Relaxed structures: Cmcm ScGe(001) on Pnma NiGe(101)

4 cells of ScGe(001) on 3 of NiGe(101), with [100] along [10-1]; the film is strained by +2.1% and −2.1% in the plane and +0.5% along its normal. The learned potential PET-MAD placed the film on the substrate, for up to three pairs of terminations. DFT then relaxed up to 6 Å on each side of the interface, with the rest of the substrate held and the rest of the film rigid, and the same atoms of each slab alone.

The interface (64 Ge, 36 Ni and 28 Sc atoms), relaxed in r2SCAN+rVV10:
128
Lattice="0 7.8502 0 -10.2771 0 0 0 0 38.4" pbc="T T F"
Ge -7.71 1.438 7.385
Ge -4.284 1.438 7.385
Ge -0.858 1.438 7.385
Ni -7.707 3.746 7.521
Ni -4.281 3.746 7.521
Ni -0.855 3.746 7.521
Ni -9.425 7.663 7.571
Ni -5.999 7.663 7.571
Ni -2.574 7.663 7.571
Ge -7.71 6.05 8.016
Ge -4.285 6.05 8.016
Ge -0.859 6.05 8.016
Ge -9.418 3.99 9.006
Ge -5.992 3.99 9.006
Ge -2.567 3.99 9.006
Ge -9.419 0.804 9.652
Ge -5.993 0.804 9.652
Ge -2.568 0.804 9.652
Ni -7.706 2.419 9.801
Ni -4.28 2.419 9.801
Ni -0.855 2.419 9.801
Ni -9.422 6.31 9.818
Ni -5.997 6.31 9.818
Ni -2.571 6.31 9.818
Ni -7.709 0.187 11.27
Ni -4.283 0.187 11.27
Ni -0.858 0.187 11.27
Ni -9.421 4.065 11.331
Ni -5.995 4.065 11.331
Ni -2.57 4.065 11.331
Ge -7.709 5.719 11.382
Ge -4.283 5.719 11.382
Ge -0.857 5.719 11.382
Ge -7.709 2.523 12.095
Ge -4.284 2.523 12.095
Ge -0.858 2.523 12.095
Ge -6.001 0.429 12.892
Ge -9.411 0.466 12.872
Ge -2.578 0.452 12.901
Ge -9.41 5.091 13.562
Ge -6.012 5.105 13.571
Ge -2.568 5.114 13.575
Ni -0.84 6.768 13.59
Ni -9.442 2.784 13.732
Ni -5.996 2.782 13.712
Ni -2.547 2.804 13.734
Ni -7.722 6.75 13.699
Ni -4.294 6.752 13.701
Ni -4.304 4.494 15.131
Ni -9.44 0.538 15.179
Ni -6.001 0.5 15.192
Ni -2.551 0.534 15.226
Ni -7.711 4.501 15.174
Ni -0.828 4.473 15.178
Ge -7.695 2.182 15.301
Ge -4.285 2.157 15.267
Ge -0.878 2.194 15.428
Ge -0.819 6.785 15.854
Ge -7.78 6.851 16.047
Ge -4.248 6.835 16.056
Ge -2.585 4.716 16.852
Ge -9.405 4.752 16.913
Ge -5.987 4.859 16.915
Ge -9.402 1.551 17.344
Ni -4.344 3.197 17.419
Ge -2.623 1.546 17.536
Ge -6.016 1.57 17.471
Ni -7.668 3.263 17.519
Ni -2.399 6.994 17.483
Ni -6.036 7.143 17.529
Ni -9.576 7.088 17.582
Ni -0.811 3.265 17.75
Ge -0.82 5.844 19.067
Sc -8.003 5.723 19.29
Ge -5.937 3.717 19.362
Sc -3.052 3.881 19.545
Ge -0.915 1.761 19.61
Sc -8.248 1.871 19.709
Ge -6.006 7.805 19.724
Sc -3.262 7.783 19.721
Sc -0.347 3.937 21.36
Sc -0.327 7.684 21.426
Ge -2.697 1.958 21.507
Ge -7.878 3.885 21.486
Sc -5.477 5.726 21.502
Ge -2.695 5.808 21.487
Ge -7.816 7.679 21.468
Sc -5.484 1.92 21.552
Ge -0.845 1.892 23.323
Sc -8.339 1.891 23.352
Ge -6.007 3.852 23.406
Sc -3.204 3.87 23.399
Sc -8.349 5.784 23.389
Ge -0.84 5.802 23.364
Ge -6.001 7.759 23.385
Sc -3.181 7.768 23.37
Sc -5.55 1.89 25.292
Ge -2.746 1.876 25.293
Ge -7.885 3.839 25.293
Sc -0.411 3.852 25.292
Sc -5.55 5.815 25.292
Ge -2.746 5.801 25.293
Ge -7.885 7.764 25.293
Sc -0.411 7.777 25.292
Sc -8.414 1.88 27.163
Ge -0.927 1.887 27.174
Ge -6.066 3.85 27.174
Sc -3.275 3.843 27.163
Sc -8.414 5.806 27.163
Ge -0.927 5.812 27.174
Ge -6.066 7.775 27.174
Sc -3.275 7.768 27.163
Sc -5.644 1.883 29.122
Ge -2.804 1.883 29.071
Ge -7.943 3.846 29.071
Sc -0.505 3.846 29.122
Sc -5.644 5.808 29.122
Ge -2.804 5.808 29.071
Ge -7.943 7.771 29.071
Sc -0.505 7.771 29.122
Sc -8.415 1.883 30.91
Sc -3.276 3.846 30.91
Sc -8.415 5.808 30.91
Sc -3.276 7.771 30.91
Ge -1.235 1.883 31.075
Ge -6.374 3.846 31.075
Ge -1.235 5.808 31.075
Ge -6.374 7.771 31.075

The strained slab of Cmcm ScGe(001) alone (28 Ge and 28 Sc atoms), relaxed in r2SCAN+rVV10:
56
Lattice="0 7.8502 0 -10.2771 0 0 0 0 25.6" pbc="T T F"
Ge -1.19 1.92 6.973
Ge -6.329 3.883 6.973
Ge -1.19 5.845 6.973
Ge -6.329 7.808 6.973
Sc -8.352 1.92 7.157
Sc -3.214 3.883 7.157
Sc -8.354 5.845 7.157
Sc -3.214 7.807 7.157
Sc -5.55 1.921 8.941
Sc -0.411 3.884 8.942
Sc -5.55 5.846 8.941
Sc -0.411 7.809 8.942
Ge -2.7 1.919 8.992
Ge -7.838 3.882 8.992
Ge -2.699 5.845 8.992
Ge -7.838 7.807 8.992
Sc -8.339 1.918 10.903
Ge -0.836 1.923 10.889
Ge -5.974 3.886 10.889
Sc -3.2 3.881 10.903
Sc -8.339 5.843 10.903
Ge -0.836 5.848 10.889
Ge -5.974 7.811 10.889
Sc -3.2 7.806 10.903
Sc -5.493 1.927 12.8
Ge -2.689 1.913 12.802
Ge -7.828 3.876 12.802
Sc -0.354 3.889 12.8
Ge -2.689 5.838 12.802
Sc -5.493 5.852 12.8
Ge -7.828 7.801 12.802
Sc -0.354 7.814 12.8
Sc -8.357 1.917 14.671
Ge -0.87 1.924 14.682
Ge -6.009 3.887 14.682
Sc -3.219 3.88 14.671
Sc -8.357 5.843 14.671
Ge -0.87 5.849 14.682
Ge -6.009 7.812 14.682
Sc -3.219 7.805 14.671
Sc -5.587 1.92 16.631
Ge -2.748 1.92 16.58
Ge -7.886 3.883 16.58
Sc -0.448 3.883 16.631
Sc -5.587 5.845 16.631
Ge -2.748 5.845 16.58
Ge -7.886 7.808 16.58
Sc -0.448 7.808 16.631
Sc -8.358 1.92 18.419
Sc -3.219 3.883 18.419
Sc -8.358 5.845 18.419
Sc -3.219 7.808 18.419
Ge -1.178 1.92 18.583
Ge -6.317 3.883 18.583
Ge -1.178 5.845 18.583
Ge -6.317 7.808 18.583

The interface (64 Ge, 36 Ni and 28 Sc atoms), relaxed in r2SCAN+rVV10:
128
Lattice="0 7.8502 0 -10.2771 0 0 0 0 38.4" pbc="T T F"
Ge -9.422 4.12 7.192
Ge -5.997 4.12 7.192
Ge -2.571 4.12 7.192
Ge -9.418 0.811 7.782
Ge -5.993 0.811 7.782
Ge -2.567 0.811 7.782
Ni -7.706 2.486 7.938
Ni -4.28 2.486 7.938
Ni -0.855 2.486 7.938
Ni -9.421 6.335 8.108
Ni -5.995 6.335 8.108
Ni -2.569 6.335 8.108
Ni -7.708 0.154 9.394
Ni -4.282 0.154 9.394
Ni -0.856 0.154 9.394
Ni -9.422 3.997 9.532
Ni -5.996 3.997 9.532
Ni -2.57 3.997 9.532
Ge -7.709 5.662 9.532
Ge -4.283 5.662 9.532
Ge -0.857 5.662 9.532
Ge -7.709 2.457 10.232
Ge -4.283 2.457 10.232
Ge -0.858 2.457 10.232
Ge -9.42 0.367 11.047
Ge -5.994 0.367 11.047
Ge -2.568 0.367 11.047
Ge -9.418 5.027 11.741
Ge -5.993 5.027 11.741
Ge -2.567 5.027 11.741
Ni -7.705 6.677 11.817
Ni -4.279 6.677 11.817
Ni -0.853 6.677 11.817
Ni -9.421 2.706 11.879
Ni -5.995 2.706 11.879
Ni -2.569 2.706 11.879
Ni -2.56 0.411 13.347
Ni -4.31 4.391 13.302
Ni -9.393 0.443 13.376
Ni -6.036 0.436 13.368
Ge -0.853 2.075 13.39
Ni -7.732 4.449 13.398
Ni -0.797 4.442 13.357
Ge -7.704 2.129 13.492
Ge -4.289 2.061 13.453
Ge -4.269 6.757 14.103
Ge -7.72 6.758 14.197
Ge -0.832 6.766 14.168
Ge -2.598 4.709 14.897
Ge -5.969 4.703 14.999
Ge -9.415 4.708 15.168
Ni -0.938 3.119 15.506
Ge -2.488 1.445 15.626
Ge -9.437 1.53 15.585
Ni -4.259 3.116 15.593
Ge -6.097 1.47 15.657
Ni -7.68 3.161 15.775
Ni -5.866 7.019 15.771
Ni -2.599 7.006 15.778
Ni -9.481 7.025 15.909
Ni -4.269 0.954 16.953
Ni -0.703 1.008 17.217
Ni -2.82 4.779 17.19
Ge -7.549 6.665 17.301
Ni -5.757 4.872 17.354
Ge -0.992 6.397 17.438
Ni -8.225 1.037 17.541
Ni -9.149 4.953 17.607
Ge -0.809 3.539 17.71
Ge -4.184 6.692 17.67
Ge -4.301 3.031 17.954
Ge -7.369 3.223 18.09
Sc -9.564 7.067 19.505
Ge -7.346 5.227 19.602
Ge -7.244 1.009 19.657
Sc -4.298 0.976 19.743
Sc -9.587 3.016 19.804
Ge -2.228 3.095 19.758
Ge -2.142 6.936 19.784
Sc -4.435 5.045 19.861
Ge -9.108 1.05 21.593
Sc -1.654 1.085 21.646
Sc -6.814 3.066 21.625
Ge -9.16 5.047 21.62
Ge -4.053 3.033 21.701
Sc -1.666 5.019 21.713
Sc -6.789 6.976 21.684
Ge -4.017 6.969 21.745
Ge -7.293 1.101 23.549
Sc -9.642 3.049 23.532
Ge -7.324 5.012 23.543
Sc -4.517 1.086 23.581
Ge -2.188 3.043 23.571
Sc -4.533 5.003 23.577
Sc -9.641 6.974 23.558
Ge -2.171 6.986 23.579
Ge -9.188 1.08 25.475
Sc -1.714 1.093 25.473
Ge -4.049 3.043 25.475
Sc -6.852 3.056 25.473
Ge -9.188 5.005 25.475
Sc -1.714 5.019 25.473
Sc -6.852 6.981 25.473
Ge -4.049 6.968 25.475
Sc -4.578 1.084 27.345
Sc -9.717 3.047 27.345
Sc -4.578 5.01 27.345
Sc -9.717 6.972 27.345
Ge -7.368 1.091 27.355
Ge -2.23 3.054 27.355
Ge -7.368 5.016 27.355
Ge -2.23 6.979 27.355
Ge -9.246 1.087 29.253
Sc -1.808 1.087 29.304
Sc -6.947 3.05 29.304
Ge -4.107 3.05 29.253
Ge -9.246 5.012 29.253
Sc -1.808 5.012 29.304
Sc -6.947 6.975 29.304
Ge -4.107 6.974 29.253
Sc -4.579 1.087 31.092
Sc -9.717 3.05 31.092
Sc -4.579 5.012 31.092
Sc -9.717 6.975 31.092
Ge -7.676 1.087 31.256
Ge -2.538 3.05 31.256
Ge -7.676 5.012 31.256
Ge -2.538 6.975 31.256
